Relaxed crystal structures

MgB2C2 (Cmce), relaxed in r2SCAN+rVV10:
{"group": "Cmce", "cell": {"a": 10.877, "b": 9.425, "c": 7.385}, "sites": [["Mg", "8d", 0.152, 0, 0], ["Mg", "8f", 0, 0.2791, 0.9891], ["B", "8e", 0.25, 0.0944, 0.25], ["B", "8f", 0, 0.5884, 0.2759], ["B", "16g", 0.1278, 0.341, 0.2444], ["C", "8e", 0.25, 0.9269, 0.25], ["C", "8f", 0, 0.9207, 0.2307], ["C", "16g", 0.1245, 0.1748, 0.2234]]}

B29C14N29 (Cm), relaxed in r2SCAN+rVV10:
{"group": "Cm", "cell": {"a": 7.155, "b": 44.891, "c": 4.314, "beta": 113.39}, "sites": [["C", "2a", 0, 0, 0], ["C", "2a", -0.0001, 0, 0.3314], ["C", "4b", 0.0003, 0.0275, 0.4995], ["C", "4b", 0.0002, 0.0272, 0.8322], ["C", "4b", 0.0013, 0.0545, -0.0021], ["C", "4b", 0.0012, 0.0548, 0.3323], ["C", "4b", 0.0028, 0.0819, 0.5061], ["C", "4b", 0.0027, 0.0815, 0.8322], ["B", "4b", 0.0048, 0.1102, 0.0177], ["N", "4b", 0.0045, 0.1094, 0.3536], ["B", "4b", 0.0057, 0.1376, 0.5238], ["N", "4b", 0.0057, 0.1381, 0.8561], ["B", "4b", 0.0061, 0.1659, 0.0224], ["N", "4b", 0.0057, 0.1654, 0.3556], ["B", "4b", 0.0059, 0.1934, 0.5219], ["N", "4b", 0.0055, 0.1936, 0.8552], ["B", "4b", 0.0055, 0.2215, 0.0215], ["N", "4b", 0.0051, 0.2213, 0.3548], ["B", "4b", 0.0052, 0.2493, 0.521], ["N", "4b", 0.0048, 0.2493, 0.8544], ["B", "4b", 0.0051, 0.2772, 0.0208], ["N", "4b", 0.0047, 0.2771, 0.3542], ["B", "4b", 0.0053, 0.305, 0.5207], ["N", "4b", 0.0048, 0.305, 0.8541], ["B", "4b", 0.0059, 0.3329, 0.021], ["N", "4b", 0.0054, 0.3329, 0.3544], ["B", "4b", 0.0073, 0.3608, 0.5219], ["N", "4b", 0.0066, 0.3607, 0.8551], ["B", "4b", 0.0092, 0.3887, 0.0233], ["N", "4b", 0.009, 0.3886, 0.3568], ["B", "4b", 0.0118, 0.4166, 0.5253], ["N", "4b", 0.0117, 0.4164, 0.8588], ["B", "4b", 0.0122, 0.4444, 0.0259], ["N", "4b", 0.0118, 0.4443, 0.3591], ["B", "4b", 0.0123, 0.4722, 0.526], ["N", "4b", 0.012, 0.4721, 0.8594], ["B", "2a", 0.5124, 0, 0.0261], ["N", "2a", 0.512, 0, 0.3594]]}

B5C2N5 (Cc), relaxed in r2SCAN+rVV10:
{"group": "Cc", "cell": {"a": 7.15, "b": 44.909, "c": 4.317, "beta": 113.5}, "sites": [["C", "4a", 0, 0.014, 0.5], ["C", "4a", -0.0001, 0.0135, 0.8319], ["C", "4a", 0.0007, 0.0407, 0.9974], ["C", "4a", 0.0006, 0.0412, 0.3328], ["C", "4a", 0.0018, 0.0682, 0.5057], ["C", "4a", 0.0017, 0.0678, 0.8323], ["B", "4a", 0.0037, 0.0965, 0.0177], ["N", "4a", 0.0033, 0.0957, 0.3533], ["B", "4a", 0.0045, 0.1239, 0.5236], ["N", "4a", 0.0044, 0.1243, 0.8558], ["B", "4a", 0.0048, 0.1521, 0.0223], ["N", "4a", 0.0044, 0.1517, 0.3554], ["B", "4a", 0.0046, 0.1797, 0.5218], ["N", "4a", 0.0042, 0.1798, 0.855], ["B", "4a", 0.0042, 0.2077, 0.0214], ["N", "4a", 0.0038, 0.2075, 0.3547], ["B", "4a", 0.0039, 0.2354, 0.521], ["N", "4a", 0.0035, 0.2355, 0.8543], ["B", "4a", 0.0037, 0.2634, 0.0207], ["N", "4a", 0.0033, 0.2633, 0.354], ["B", "4a", 0.0037, 0.2912, 0.5205], ["N", "4a", 0.0033, 0.2912, 0.8539], ["B", "4a", 0.0039, 0.3191, 0.0206], ["N", "4a", 0.0035, 0.319, 0.3539], ["B", "4a", 0.0046, 0.3469, 0.5209], ["N", "4a", 0.0042, 0.3469, 0.8543], ["B", "4a", 0.0061, 0.3748, 0.0219], ["N", "4a", 0.0054, 0.3747, 0.3551], ["B", "4a", 0.0081, 0.4027, 0.5235], ["N", "4a", 0.0079, 0.4026, 0.8569], ["B", "4a", 0.0109, 0.4305, 0.0256], ["N", "4a", 0.0108, 0.4304, 0.3591], ["B", "4a", 0.0116, 0.4583, 0.5264], ["N", "4a", 0.0111, 0.4583, 0.8595], ["B", "4a", 0.012, 0.4861, 0.0267], ["N", "4a", 0.0118, 0.4861, 0.36]]}

CaBeBCN (P4/mbm), relaxed in r2SCAN:
{"group": "P4/mbm", "cell": {"a": 5.429, "c": 7.142}, "sites": [["Ca", "4e", 0, 0, 0.2584], ["B", "4g", 0.3612, 0.8612, 0], ["C", "4g", 0.1589, 0.6589, 0], ["Be", "4h", 0.1259, 0.6259, 0.5], ["N", "4h", 0.3298, 0.8298, 0.5]]}

CaMgB4C4 (P4/nbm), relaxed in r2SCAN+rVV10:
{"group": "P4/nbm", "origin": 1, "cell": {"a": 5.303, "c": 6.931}, "sites": [["Ca", "2a", 0, 0, 0], ["Mg", "2b", 0, 0, 0.5], ["B", "8m", 0.3623, 0.8623, 0.2688], ["C", "8m", 0.1603, 0.6603, 0.2669]]}

LiBC (P-6m2), relaxed in r2SCAN+rVV10:
{"group": "P-6m2", "cell": {"a": 2.737, "c": 3.525}, "sites": [["Li", "1a", 0, 0, 0], ["B", "1d", "1/3", "2/3", 0.5], ["C", "1f", "2/3", "1/3", 0.5]]}

LiBC (I4/mcm), relaxed in r2SCAN+rVV10:
{"group": "I4/mcm", "cell": {"a": 5.37, "c": 7.341}, "sites": [["Li", "4a", 0, 0, 0.25], ["Li", "4b", 0, 0.5, 0.25], ["B", "8h", 0.3541, 0.8541, 0], ["C", "8h", 0.1542, 0.6542, 0]]}
